Relaxed structures from a DFT study of one Ir atom on free-standing monolayer 1H-WSe2 with O in place of one Se of the upper face

They can include metastable forms and reference structures, such as a clean host or a free molecule. Learned potentials proposed many of the starting structures, and made any amorphous part.

A slab (IrOSe53W27, net moment 3 μB), relaxed in r2SCAN+rVV10:
82
Lattice="14.8463 8.5715 0 -14.8463 8.5715 0 0 0 17" pbc="T T F"
Se 0.006 0.004 6.151
Se -1.663 2.832 6.35
Se 1.664 2.854 6.319
Se -11.543 8.586 6.319
Se 4.961 2.865 6.362
Se -6.594 5.708 6.38
Se -3.302 5.697 6.385
Se -0.006 5.724 6.351
Se 3.299 5.716 6.367
Se 6.604 5.72 6.4
Se 11.559 8.541 6.445
Se -8.248 8.57 6.366
Se -4.941 8.571 6.395
Se -1.661 8.578 6.393
Se 1.647 8.58 6.381
Se 4.953 8.579 6.397
Se 8.262 8.567 6.419
Se -6.591 11.431 6.399
Se -3.296 11.443 6.417
Se -0.021 11.439 6.399
Se 3.282 11.436 6.386
Se 6.597 11.415 6.395
Se 9.895 11.406 6.398
Se -1.673 14.313 6.447
Se 1.619 14.288 6.351
Se 4.953 14.276 6.352
Se 9.917 5.726 6.461
W 1.574 0.909 7.932
W -1.498 0.902 7.974
W -3.29 3.783 8.048
W 0.009 3.798 7.991
W 3.292 3.792 8.017
W -11.554 6.681 7.992
W -8.259 6.665 8.031
W -1.648 6.654 8.041
W 1.643 6.659 8.031
W -9.917 9.527 8.017
W -6.611 9.51 8.049
W 1.631 12.403 8.049
W 4.938 12.389 8.042
W 0.029 15.397 7.975
W -6.602 3.811 8.054
W 6.589 3.804 8.056
W -4.947 6.657 8.052
W 4.931 6.663 8.05
W 8.228 6.672 8.093
W 11.54 6.667 8.13
W -3.302 9.529 8.073
W -0.001 9.521 8.053
W 3.291 9.531 8.053
W 6.602 9.52 8.075
W 9.9 9.522 8.087
W -4.953 12.36 8.092
W -1.653 12.384 8.086
O 0.052 0.031 9.009
Se 1.621 2.782 9.648
Se -11.627 8.585 9.649
Se -1.579 2.805 9.671
Se 4.922 2.842 9.698
Se -4.95 2.874 9.726
Se -9.924 5.735 9.688
Se -6.612 5.72 9.711
Se -3.288 5.692 9.711
Se 0.004 5.682 9.687
Se 3.275 5.687 9.698
Se 6.552 5.706 9.73
Se -8.284 8.565 9.698
Se -4.959 8.559 9.721
Se -1.646 8.554 9.719
Se 1.647 8.557 9.711
Se 4.934 8.57 9.723
Se -6.628 11.393 9.729
Se 0.012 11.421 9.726
Se 6.585 11.441 9.72
Se 3.285 11.45 9.713
Se 1.638 14.374 9.672
Se 8.256 8.575 9.758
Se 11.681 8.763 9.803
Se -3.293 11.432 9.758
Se -5.124 14.183 9.847
Se -1.425 14.308 9.802
Ir 11.542 6.672 10.849

A slab (IrOSe53W27, net moment 3 μB), relaxed in r2SCAN+rVV10:
82
Lattice="14.8463 8.5715 0 -14.8463 8.5715 0 0 0 17" pbc="T T F"
Se -0.001 17.113 6.15
Se -11.565 8.572 6.349
Se 11.562 8.572 6.349
Se -4.961 14.262 6.35
Se -1.641 14.251 6.318
Se 1.638 14.251 6.318
Se 4.958 14.262 6.35
Se -4.931 2.846 6.397
Se -1.616 2.839 6.445
Se 1.614 2.84 6.445
Se 4.929 2.846 6.397
Se -6.589 5.697 6.392
Se -3.29 5.68 6.416
Se 3.288 5.68 6.416
Se 6.587 5.697 6.392
Se -4.954 8.54 6.394
Se -1.653 8.54 6.397
Se 1.651 8.54 6.397
Se 4.952 8.54 6.394
Se -8.264 8.558 6.383
Se 8.262 8.558 6.383
Se -6.608 11.403 6.378
Se -3.302 11.404 6.365
Se -0.001 11.39 6.36
Se 3.299 11.404 6.365
Se 6.606 11.402 6.379
Se -0.001 5.668 6.46
W -0.001 15.302 7.931
W -8.261 6.647 8.04
W 8.259 6.647 8.04
W -13.319 9.395 7.973
W 13.317 9.395 7.974
W -9.927 9.505 8.047
W -3.307 9.517 8.048
W 3.304 9.517 8.048
W 9.925 9.505 8.047
W -4.947 12.366 8.029
W -1.639 12.372 8.015
W 1.637 12.372 8.015
W 4.944 12.366 8.029
W -3.285 15.212 7.99
W 3.283 15.212 7.99
W -3.297 3.785 8.085
W -0.001 3.793 8.13
W 3.295 3.786 8.085
W -4.945 6.642 8.072
W 4.943 6.642 8.072
W -1.667 6.657 8.09
W 1.664 6.657 8.09
W -6.61 9.502 8.05
W -0.001 9.51 8.054
W 6.608 9.502 8.051
W -8.247 12.359 8.052
W 8.245 12.359 8.052
O -0.001 17.058 9.008
Se -1.6 14.324 9.647
Se 1.598 14.324 9.647
Se -6.617 5.695 9.717
Se 6.615 5.695 9.717
Se -11.63 8.512 9.67
Se -8.275 8.548 9.71
Se 8.273 8.548 9.71
Se 11.627 8.512 9.67
Se -4.956 8.561 9.72
Se -1.667 8.591 9.727
Se 1.665 8.591 9.727
Se 4.954 8.561 9.72
Se -9.885 11.397 9.724
Se -6.588 11.413 9.709
Se -3.289 11.438 9.696
Se -0.001 11.435 9.696
Se 3.286 11.439 9.696
Se 6.586 11.413 9.709
Se 9.882 11.398 9.724
Se -4.919 14.274 9.686
Se 4.917 14.274 9.686
Se -1.747 2.625 9.802
Se 1.745 2.625 9.802
Se -3.3 5.682 9.756
Se 3.298 5.682 9.756
Se -0.001 5.893 9.844
Ir -0.001 3.788 10.85

A slab (IrOSe53W27, net moment 3 μB), relaxed in r2SCAN+rVV10:
82
Lattice="14.8463 8.5715 0 -14.8463 8.5715 0 0 0 17" pbc="T T F"
Ir -0.005 15.176 6.191
Se 0.007 0.224 7.007
Se -1.836 14.195 7.277
Se 1.834 14.201 7.269
Se -1.681 2.868 7.403
Se 1.681 2.87 7.404
Se -9.849 5.713 7.43
Se -0.001 5.722 7.44
Se 9.845 5.71 7.43
Se -11.523 8.601 7.367
Se 11.525 8.596 7.368
Se -3.321 11.398 7.446
Se -0.003 11.41 7.407
Se 3.315 11.4 7.444
Se -4.963 2.87 7.452
Se 4.963 2.871 7.453
Se -6.588 5.716 7.475
Se -3.305 5.715 7.465
Se 3.303 5.716 7.466
Se 6.586 5.717 7.476
Se -8.238 8.576 7.464
Se -4.954 8.563 7.48
Se -1.658 8.562 7.463
Se 1.655 8.563 7.463
Se 4.952 8.565 7.479
Se 8.237 8.575 7.463
Se -6.606 11.423 7.47
Se 6.603 11.424 7.468
W -0.008 15.342 8.882
W -11.538 6.705 9.037
W 11.534 6.698 9.038
W 13.275 9.449 8.965
W -13.27 9.451 8.968
W -6.599 3.809 9.136
W -3.298 3.792 9.112
W 0 3.785 9.066
W 3.297 3.794 9.113
W 6.597 3.81 9.138
W -8.247 6.671 9.129
W -4.944 6.66 9.146
W -1.646 6.653 9.125
W 1.644 6.654 9.125
W 4.941 6.662 9.146
W 8.245 6.671 9.129
W -9.919 9.531 9.099
W -6.603 9.525 9.142
W -3.301 9.521 9.135
W -0.002 9.529 9.11
W 3.298 9.523 9.134
W 6.601 9.525 9.14
W 9.918 9.528 9.098
W -4.946 12.388 9.114
W -1.639 12.381 9.064
W 1.633 12.385 9.062
W 4.942 12.39 9.112
O 0.001 17.095 9.928
Se -1.567 14.392 10.633
Se 1.561 14.397 10.628
Se -1.603 2.747 10.71
Se 1.603 2.748 10.711
Se -11.654 8.579 10.709
Se 11.656 8.577 10.706
Se 0 11.464 10.749
Se -9.943 5.739 10.76
Se -6.605 5.714 10.806
Se -3.282 5.685 10.796
Se -0.001 5.664 10.772
Se 3.28 5.687 10.797
Se 6.602 5.715 10.806
Se 9.938 5.738 10.762
Se -8.282 8.579 10.791
Se -4.947 8.573 10.809
Se -1.639 8.569 10.789
Se 1.637 8.57 10.788
Se 4.945 8.575 10.808
Se 8.28 8.58 10.79
Se -9.915 11.415 10.787
Se -6.587 11.439 10.799
Se 6.584 11.44 10.796
Se 9.914 11.413 10.785
Se -3.272 11.46 10.772
Se 3.267 11.464 10.769

A slab (IrOSe53W27, net moment 1 μB), relaxed in r2SCAN+rVV10:
82
Lattice="14.8463 8.5715 0 -14.8463 8.5715 0 0 0 17" pbc="T T F"
Ir -0.001 2.044 5.887
Se -0.001 0.042 7.491
Se -1.618 2.825 7.725
Se 1.617 2.825 7.726
Se -11.557 8.586 7.728
Se 11.554 8.586 7.728
Se -1.631 14.28 7.734
Se 1.629 14.28 7.734
Se -4.953 2.862 7.768
Se 4.951 2.862 7.768
Se -6.601 5.716 7.781
Se -3.301 5.708 7.779
Se -0.001 5.708 7.764
Se 3.299 5.708 7.779
Se 6.599 5.716 7.781
Se -8.256 8.575 7.776
Se -4.95 8.57 7.787
Se -1.652 8.564 7.787
Se 1.649 8.564 7.787
Se 4.947 8.57 7.787
Se 8.253 8.575 7.776
Se -6.596 11.426 7.78
Se -3.294 11.427 7.777
Se -0.001 11.417 7.771
Se 3.292 11.427 7.777
Se 6.594 11.426 7.78
Se -4.948 14.284 7.759
Se 4.946 14.283 7.76
W -13.296 9.457 9.341
W 13.294 9.458 9.341
W -0.002 15.343 9.345
W -3.296 3.79 9.434
W -0.002 3.789 9.42
W 3.295 3.791 9.434
W -1.647 6.649 9.445
W 1.645 6.649 9.445
W -8.262 6.668 9.438
W -4.949 6.661 9.449
W 4.946 6.661 9.449
W 8.26 6.669 9.438
W 11.571 6.679 9.397
W -9.927 9.528 9.425
W -6.606 9.523 9.447
W -0.001 9.521 9.448
W 6.604 9.523 9.447
W 9.924 9.528 9.425
W -8.248 12.379 9.443
W -4.941 12.387 9.438
W -1.636 12.395 9.429
W 1.634 12.395 9.429
W 4.938 12.387 9.438
W 8.246 12.38 9.443
W 3.273 15.251 9.397
W -3.298 9.526 9.45
W 3.296 9.527 9.45
O -0.001 17.131 10.362
Se -4.937 2.849 11.102
Se -1.615 2.764 11.063
Se 1.613 2.765 11.062
Se 4.935 2.849 11.102
Se -6.61 5.715 11.108
Se -3.294 5.687 11.109
Se -0.001 5.681 11.106
Se 3.292 5.687 11.109
Se 6.608 5.715 11.108
Se 9.932 5.732 11.088
Se -11.639 8.576 11.058
Se -8.279 8.575 11.101
Se -4.952 8.571 11.113
Se -1.65 8.561 11.112
Se 1.647 8.561 11.111
Se 4.95 8.571 11.113
Se 8.277 8.575 11.101
Se 11.637 8.576 11.058
Se -6.594 11.434 11.108
Se -3.284 11.449 11.105
Se -0.001 11.443 11.104
Se 3.282 11.448 11.105
Se 6.592 11.433 11.108
Se 4.912 14.304 11.089
Se -1.595 14.36 11.058
Se 1.592 14.36 11.058

A slab (IrOSe53W27, net moment 3 μB), relaxed in r2SCAN+rVV10:
82
Lattice="14.8463 8.5715 0 -14.8463 8.5715 0 0 0 17" pbc="T T F"
Se -1.667 3.081 6.557
Se -6.599 5.738 6.748
Se -3.323 5.803 6.738
Se 1.646 2.791 6.807
Se 4.936 2.863 6.811
Se -9.879 5.703 6.764
Se 3.29 5.689 6.8
Se 6.601 5.71 6.83
Se 0.016 5.754 6.773
Se 4.936 8.543 6.791
Se -11.538 8.56 6.789
Se -8.241 8.592 6.771
Se -4.946 8.632 6.783
Se -1.652 8.622 6.793
Se 1.642 8.581 6.787
Se 8.228 8.55 6.832
Se 14.812 8.577 6.841
Se 3.297 11.411 6.791
Se 6.588 11.412 6.764
Se 9.864 11.427 6.762
Se -6.593 11.46 6.831
Se -0.016 11.461 6.841
Se 1.68 14.248 6.762
Se 9.922 5.727 6.898
Se 11.458 8.522 6.869
Se -3.282 11.487 6.859
Se -1.627 14.364 7.027
W -1.791 1.269 8.265
W -6.615 3.832 8.418
W -0.044 3.82 8.407
W -3.324 3.887 8.382
W -8.234 6.677 8.425
W -4.963 6.71 8.424
W -1.658 6.699 8.427
W 4.962 12.371 8.437
W 3.261 3.786 8.472
W 6.578 3.806 8.49
W 4.927 6.649 8.475
W 8.228 6.648 8.527
W 1.653 6.676 8.454
W -13.168 9.427 8.479
W -9.883 9.511 8.455
W -6.605 9.533 8.461
W -3.301 9.549 8.479
W 0.009 9.53 8.473
W 3.296 9.505 8.455
W 6.565 9.523 8.457
W 9.845 9.555 8.492
W -4.96 12.385 8.536
W 1.684 12.378 8.483
W 3.328 15.196 8.451
W -1.632 12.376 8.556
W 0.261 15.181 8.586
W 11.438 6.646 8.7
O -14.25 8.242 9.776
Ir 13.485 8.27 9.835
Se 1.572 2.783 10.102
Se 4.916 2.837 10.134
Se -4.962 2.935 10.085
Se -1.707 2.972 10.078
Se -9.849 5.701 10.102
Se -6.596 5.731 10.09
Se -0.013 5.717 10.087
Se 3.266 5.691 10.135
Se -3.318 5.757 10.082
Se -11.489 8.533 10.131
Se -8.241 8.558 10.118
Se -4.958 8.579 10.123
Se -1.648 8.57 10.126
Se 1.652 8.563 10.131
Se 4.928 8.56 10.13
Se 8.172 8.594 10.15
Se 3.339 11.399 10.121
Se 6.603 11.442 10.106
Se 6.549 5.701 10.165
Se -6.634 11.402 10.16
Se -3.302 11.412 10.193
Se 0.045 11.403 10.168
Se 1.814 14.2 10.234
Se -5.06 14.212 10.272
Se -1.578 14.231 10.297
Se 11.177 8.513 10.443

A slab (IrOSe53W27, net moment 3 μB), relaxed in r2SCAN+rVV10:
82
Lattice="14.8463 8.5715 0 -14.8463 8.5715 0 0 0 17" pbc="T T F"
Se 0.166 16.938 6.632
Se -1.684 3.197 6.823
Se -3.318 6.029 6.809
Se -11.488 8.516 6.843
Se 8.149 8.464 6.838
Se 1.84 14.107 6.754
Se 1.571 2.788 6.913
Se -6.549 5.717 6.921
Se 3.271 5.668 6.932
Se 6.552 5.655 6.935
Se 0.003 5.849 6.901
Se 11.451 8.441 6.854
Se 4.953 8.513 6.933
Se -8.244 8.558 6.909
Se 1.688 8.578 6.914
Se -4.978 8.668 6.925
Se -1.623 8.687 6.916
Se -9.949 11.397 6.917
Se -6.648 11.419 6.919
Se -3.307 11.443 6.912
Se 0.059 11.41 6.888
Se 3.397 11.352 6.896
Se 6.681 11.38 6.921
Se -5.017 14.199 6.876
Se -1.601 14.185 6.867
Se 5.053 14.224 6.883
Se -4.829 2.845 6.995
Ir 13.39 8.458 8.398
W 0.284 15.065 8.416
W -2.854 1.843 8.538
W -13.224 9.332 8.459
W 1.752 12.333 8.543
W -3.378 15.098 8.536
W 3.359 15.151 8.505
W 3.231 3.739 8.579
W -6.549 3.811 8.587
W -0.011 3.957 8.558
W -3.243 4.34 8.577
W 4.921 6.613 8.602
W 8.22 6.61 8.59
W -8.207 6.654 8.574
W 1.656 6.696 8.592
W -4.95 6.782 8.594
W -1.661 6.818 8.588
W 9.68 9.311 8.579
W -9.916 9.48 8.564
W -6.639 9.547 8.595
W 3.334 9.492 8.592
W 6.616 9.461 8.596
W -3.299 9.584 8.594
W 0.055 9.559 8.582
W -8.299 12.333 8.596
W 5.022 12.329 8.569
W -4.986 12.359 8.586
W -1.601 12.352 8.552
O 0.255 16.816 9.494
Se -1.527 14.289 10.14
Se 1.517 2.683 10.158
Se -4.819 2.841 10.161
Se -11.597 8.489 10.185
Se 11.574 8.458 10.225
Se -9.97 11.37 10.247
Se 3.37 11.397 10.244
Se 6.665 11.397 10.249
Se -3.276 11.475 10.247
Se 0.066 11.453 10.231
Se 1.762 14.216 10.225
Se 4.992 14.251 10.215
Se -1.672 3.141 10.274
Se 3.258 5.646 10.255
Se -6.568 5.718 10.252
Se 6.562 5.654 10.262
Se -0.002 5.816 10.26
Se 4.949 8.523 10.265
Se 8.172 8.468 10.343
Se -8.279 8.551 10.251
Se 1.679 8.585 10.267
Se -4.976 8.669 10.268
Se -1.614 8.69 10.264
Se -6.641 11.424 10.27
Se -4.966 14.227 10.268
Se -3.311 6.011 10.368

A slab (IrOSe53W27, net moment 3 μB), relaxed in r2SCAN+rVV10:
82
Lattice="14.8463 8.5715 0 -14.8463 8.5715 0 0 0 17" pbc="T T F"
Se -14.257 8.451 6.489
Se 10.87 8.411 6.579
Se -1.637 14.174 6.823
Se -5.161 14.141 6.921
Se 1.81 14.161 6.904
Se -11.382 8.589 7.031
Se -3.328 11.387 7.048
Se 0.026 11.384 7.046
Se -4.975 2.92 7.063
Se -1.631 2.932 7.091
Se 1.692 2.924 7.069
Se 4.952 2.869 7.129
Se -9.828 5.694 7.086
Se -6.589 5.732 7.126
Se -3.296 5.744 7.128
Se 0.011 5.749 7.132
Se 6.507 5.691 7.118
Ir 13.141 8.209 7.052
Se -8.215 8.567 7.129
Se -4.953 8.568 7.128
Se -1.649 8.567 7.124
Se 1.65 8.567 7.14
Se 8.046 8.557 7.069
Se -6.648 11.381 7.116
Se 3.329 11.389 7.113
Se 6.585 11.429 7.126
Se 3.284 5.726 7.152
Se 4.896 8.561 7.151
W 11.35 6.603 8.421
W 0.19 15.278 8.387
W -13.159 9.492 8.58
W 9.792 9.538 8.625
W -1.642 12.392 8.64
W 8.207 6.632 8.715
W -11.531 6.656 8.676
W -4.972 12.379 8.716
W 1.654 12.401 8.71
W -1.372 1.101 8.753
W -6.601 3.821 8.776
W -3.3 3.81 8.755
W 0.014 3.833 8.778
W 3.3 3.805 8.798
W 6.584 3.803 8.798
W -8.238 6.67 8.793
W -4.947 6.678 8.8
W -1.644 6.676 8.803
W 1.644 6.681 8.82
W 4.918 6.666 8.824
W -9.866 9.531 8.786
W -6.595 9.511 8.807
W -3.302 9.538 8.772
W -0.002 9.541 8.778
W 3.278 9.526 8.817
W 6.542 9.528 8.804
W 4.947 12.388 8.781
O -14.721 8.565 9.485
Se 11.616 8.575 10.103
Se -1.617 14.478 10.058
Se 9.939 5.75 10.33
Se 1.581 14.384 10.301
Se 1.628 2.744 10.392
Se -9.936 5.738 10.42
Se -3.302 5.699 10.448
Se -11.618 8.562 10.352
Se 8.267 8.559 10.384
Se -6.575 11.444 10.442
Se 9.898 11.372 10.386
Se -3.264 11.505 10.371
Se -0.031 11.511 10.374
Se 3.262 11.475 10.437
Se -1.638 2.911 10.511
Se -6.595 5.71 10.462
Se 0.002 5.714 10.472
Se 3.278 5.696 10.489
Se 6.609 5.718 10.453
Se -8.251 8.566 10.476
Se -4.928 8.587 10.467
Se -1.654 8.601 10.451
Se 1.62 8.599 10.481
Se 4.925 8.577 10.495
Se -9.903 11.421 10.47
Se 6.593 11.447 10.458

A slab (IrOSe53W27, net moment 3 μB), relaxed in r2SCAN+rVV10:
82
Lattice="14.8463 8.5715 0 -14.8463 8.5715 0 0 0 17" pbc="T T F"
Se -14.253 8.36 6.461
Se 11.012 8.391 6.698
Ir 13.235 9.063 6.652
Se -1.642 14.235 6.945
Se -5.06 14.199 7.043
Se 1.747 14.182 6.997
Se -4.977 2.898 7.109
Se 1.672 2.886 7.081
Se -1.678 2.967 7.071
Se -9.843 5.698 7.116
Se -11.388 8.597 7.066
Se 8.107 8.583 7.124
Se -3.315 11.407 7.105
Se 0.017 11.394 7.091
Se 3.325 11.399 7.138
Se 4.962 2.87 7.156
Se -6.595 5.731 7.162
Se 0.012 5.741 7.154
Se 3.296 5.719 7.166
Se 6.552 5.707 7.153
Se -3.314 5.75 7.16
Se -8.215 8.575 7.164
Se -4.953 8.583 7.165
Se -1.651 8.569 7.153
Se 1.655 8.572 7.163
Se 4.918 8.565 7.18
Se -6.626 11.409 7.153
Se 6.588 11.427 7.163
W 0.062 15.308 8.475
W 11.505 6.657 8.565
W -13.191 9.462 8.6
W -11.532 6.672 8.71
W 9.837 9.54 8.706
W -1.633 12.406 8.706
W -6.604 3.819 8.816
W -3.331 3.823 8.797
W 0.005 3.811 8.789
W 3.291 3.795 8.807
W 6.595 3.813 8.829
W -8.247 6.672 8.825
W -4.956 6.688 8.835
W -1.647 6.672 8.825
W 1.654 6.675 8.832
W 4.932 6.662 8.845
W 8.231 6.665 8.773
W -9.87 9.535 8.818
W -6.594 9.531 8.841
W -3.294 9.54 8.813
W -0.002 9.535 8.808
W 3.287 9.531 8.84
W 6.558 9.529 8.844
W -4.957 12.38 8.776
W 1.654 12.381 8.753
W 4.942 12.39 8.813
W -1.451 1.109 8.863
O -14.797 8.551 9.51
Se -1.591 14.436 10.224
Se 11.641 8.577 10.262
Se 1.557 14.391 10.304
Se 1.617 2.724 10.399
Se 9.969 5.763 10.37
Se -11.63 8.566 10.382
Se 8.273 8.569 10.447
Se 9.892 11.391 10.446
Se -3.26 11.492 10.43
Se -0.018 11.486 10.424
Se 4.936 2.859 10.491
Se -1.644 2.953 10.539
Se -9.945 5.74 10.453
Se -6.604 5.717 10.495
Se -3.307 5.719 10.485
Se 0.011 5.702 10.481
Se 3.281 5.685 10.5
Se 6.618 5.724 10.486
Se -8.253 8.572 10.504
Se -4.933 8.596 10.501
Se -1.647 8.589 10.482
Se 1.63 8.587 10.498
Se 4.928 8.571 10.518
Se 6.587 11.449 10.493
Se -6.578 11.454 10.487
Se 3.268 11.469 10.475

A slab (IrOSe53W27, net moment 3 μB), relaxed in r2SCAN+rVV10:
82
Lattice="14.8463 8.5715 0 -14.8463 8.5715 0 0 0 17" pbc="T T F"
Se 0.369 16.713 6.532
Se -1.764 3.541 6.698
Se 1.688 2.82 6.851
Se 11.358 8.386 6.893
Se -11.364 8.478 6.893
Se 3.288 5.711 7.026
Se -3.353 6.016 6.988
Se 0.036 5.97 6.961
Se 8.079 8.451 6.966
Se -9.885 11.39 7.014
Se 1.786 14.115 6.971
Se -5.034 14.201 7.039
Se 5.051 14.215 7.035
Se -1.606 14.268 7.049
Se 6.542 5.649 7.063
Se -6.543 5.699 7.075
Se -8.189 8.545 7.061
Se 4.921 8.538 7.082
Se 1.672 8.636 7.069
Se -4.958 8.661 7.107
Se -1.644 8.698 7.087
Se 10.019 11.32 7.101
Se -6.611 11.414 7.086
Se 0.02 11.435 7.071
Se 3.367 11.379 7.067
Se 6.661 11.383 7.07
Se -3.295 11.461 7.098
Ir -0.67 1.539 7.296
W -13.151 9.272 8.414
W -2.736 1.655 8.49
W -0.003 3.997 8.482
W 3.266 3.748 8.628
W 0.208 15.196 8.601
W 3.368 15.192 8.64
W -6.538 3.777 8.727
W -3.278 4.189 8.674
W -8.202 6.641 8.727
W 4.913 6.617 8.729
W 8.176 6.617 8.726
W 1.662 6.716 8.703
W -1.647 6.786 8.715
W 9.669 9.245 8.672
W -9.892 9.479 8.679
W 6.588 9.466 8.74
W -8.288 12.334 8.731
W 1.711 12.328 8.727
W 5.008 12.336 8.731
W -1.613 12.397 8.744
W -3.369 15.147 8.666
W -4.958 6.755 8.765
W -6.616 9.543 8.768
W 3.315 9.515 8.756
W -3.296 9.59 8.779
W 0.032 9.572 8.757
W -4.973 12.373 8.761
O 0.283 16.863 9.485
Se 1.503 2.675 10.108
Se -1.603 3.05 10.228
Se 4.858 2.805 10.346
Se 0.02 5.738 10.324
Se -11.609 8.535 10.287
Se 11.581 8.537 10.256
Se 10.021 11.33 10.263
Se 1.732 14.272 10.349
Se -1.547 14.409 10.301
Se 3.247 5.619 10.351
Se -6.571 5.681 10.405
Se 6.54 5.651 10.403
Se 9.87 5.707 10.405
Se -8.28 8.549 10.397
Se 4.932 8.518 10.412
Se -4.964 8.64 10.447
Se -1.621 8.64 10.425
Se 1.666 8.574 10.418
Se -6.64 11.434 10.431
Se 3.356 11.417 10.419
Se 6.665 11.397 10.396
Se -3.277 11.494 10.436
Se 0.035 11.468 10.422
Se 4.977 14.266 10.366
Se -3.29 5.896 10.467
Se 8.152 8.471 10.468

A slab (IrOSe53W27, net moment 3 μB), relaxed in r2SCAN+rVV10:
82
Lattice="14.8463 8.5715 0 -14.8463 8.5715 0 0 0 17" pbc="T T F"
Se 14.726 8.515 6.377
Se 9.847 5.699 6.626
Se 11.47 8.587 6.576
Se -1.686 14.232 6.576
Se -4.96 2.885 6.671
Se -1.629 2.884 6.675
Se -6.619 5.736 6.713
Se -3.301 5.71 6.7
Se 0.009 5.697 6.735
Se 6.566 5.71 6.699
Se -9.92 5.752 6.736
Se -4.958 8.562 6.695
Se -1.648 8.565 6.688
Se 1.647 8.563 6.713
Se 4.924 8.588 6.695
Se 8.209 8.584 6.656
Se -6.63 11.424 6.699
Se -3.32 11.409 6.656
Se 0.007 11.425 6.671
Se 3.282 11.45 6.7
Se 6.582 11.454 6.688
Se 1.672 14.311 6.675
Se 1.671 2.825 6.828
Se 4.928 2.858 6.785
Se 3.286 5.696 6.75
Se -11.574 8.626 6.828
Se -8.281 8.589 6.751
W 11.524 6.667 8.245
W 13.184 9.443 8.195
W -0.088 15.287 8.195
W 1.341 0.786 8.27
W -3.295 3.786 8.35
W 8.239 6.679 8.324
W -3.301 9.527 8.345
W 6.588 9.541 8.346
W 9.879 9.53 8.305
W -4.954 12.388 8.324
W -1.666 12.382 8.305
W -6.604 3.817 8.356
W 0 3.808 8.426
W 6.601 3.824 8.397
W -11.56 6.689 8.426
W -8.255 6.675 8.402
W -4.947 6.663 8.369
W -1.66 6.673 8.367
W 1.641 6.676 8.402
W 4.947 6.699 8.375
W -6.582 9.527 8.375
W -0.008 9.536 8.356
W 3.285 9.548 8.369
W 1.62 12.417 8.35
W 4.938 12.39 8.367
W 3.337 3.841 8.483
W -9.862 9.561 8.483
O 14.603 8.444 9.239
Se 11.572 8.553 9.923
Se -1.665 14.337 9.922
Se -1.639 2.718 9.985
Se -6.589 5.705 10.042
Se -3.297 5.685 10.027
Se 9.915 5.738 9.963
Se 6.62 5.755 10.03
Se -4.924 8.572 10.03
Se -1.659 8.589 10.022
Se 1.634 8.604 10.041
Se 4.95 8.612 10.03
Se 8.256 8.581 9.992
Se -6.564 11.448 10.03
Se 6.597 11.432 10.023
Se 9.898 11.408 10.003
Se -3.299 11.451 9.992
Se -0.03 11.46 10.002
Se 3.263 11.465 10.027
Se 1.524 14.384 9.986
Se 4.994 2.897 10.121
Se -0.041 5.748 10.059
Se 3.331 5.803 10.082
Se -8.166 8.576 10.082
Se 4.947 14.254 10.059
Se 1.671 3.215 10.344
Se -11.24 8.433 10.343
Ir 1.565 0.919 10.623

A slab (IrOSe53W27, net moment 3 μB), relaxed in r2SCAN+rVV10:
82
Lattice="14.8463 8.5715 0 -14.8463 8.5715 0 0 0 17" pbc="T T F"
Se -0.003 0.129 6.377
Se -1.693 2.911 6.578
Se 1.686 2.912 6.577
Se -0.004 5.761 6.628
Se -6.619 5.712 6.691
Se -3.321 5.737 6.659
Se 3.314 5.738 6.658
Se 6.612 5.712 6.69
Se -11.549 8.535 6.677
Se 11.542 8.535 6.677
Se -8.266 8.571 6.702
Se -4.967 8.58 6.697
Se -1.654 8.598 6.702
Se 1.646 8.598 6.702
Se 4.96 8.58 6.697
Se 8.259 8.571 6.703
Se -9.883 11.42 6.673
Se -6.585 11.431 6.715
Se 6.578 11.431 6.715
Se 9.876 11.42 6.674
Se -4.922 14.282 6.738
Se 4.915 14.282 6.738
Se -3.283 11.444 6.753
Se -0.004 11.443 6.789
Se 3.276 11.445 6.753
Se -1.604 14.278 6.832
Se 1.597 14.278 6.83
W -1.577 0.999 8.196
W 1.571 1 8.196
W -0.003 3.825 8.247
W -3.305 3.818 8.308
W 3.298 3.819 8.307
W -4.96 6.663 8.348
W -1.656 6.664 8.327
W 1.649 6.664 8.326
W 4.953 6.663 8.348
W -0.002 15.585 8.271
W 6.591 3.807 8.358
W -8.252 6.668 8.369
W 8.244 6.668 8.369
W -9.935 9.527 8.352
W -6.618 9.52 8.371
W -3.32 9.504 8.377
W -0.003 9.511 8.4
W 3.313 9.504 8.377
W 6.611 9.52 8.372
W 9.928 9.527 8.352
W -4.954 12.379 8.404
W 4.947 12.379 8.404
W 8.248 12.378 8.359
W -3.292 15.233 8.429
W 3.283 15.233 8.428
W -1.651 12.326 8.486
W 1.644 12.327 8.486
O -0.002 0.27 9.24
Se -1.612 2.84 9.924
Se 1.605 2.84 9.925
Se -4.922 2.862 10.005
Se 4.915 2.862 10.005
Se -6.593 5.709 10.025
Se -3.295 5.698 9.995
Se -0.003 5.683 9.965
Se 3.288 5.698 9.994
Se 6.586 5.709 10.025
Se -4.976 8.546 10.032
Se -1.665 8.528 10.032
Se 1.658 8.528 10.033
Se 4.968 8.546 10.032
Se -11.687 8.627 9.987
Se -8.289 8.58 10.029
Se 8.282 8.58 10.029
Se 11.68 8.627 9.988
Se -6.627 11.421 10.043
Se 6.62 11.421 10.044
Se -9.861 5.728 10.061
Se 9.853 5.728 10.062
Se -3.353 11.351 10.085
Se -0.003 11.367 10.124
Se 3.346 11.351 10.085
Se -1.945 14.083 10.346
Se 1.936 14.084 10.346
Ir -0.006 15.319 10.623
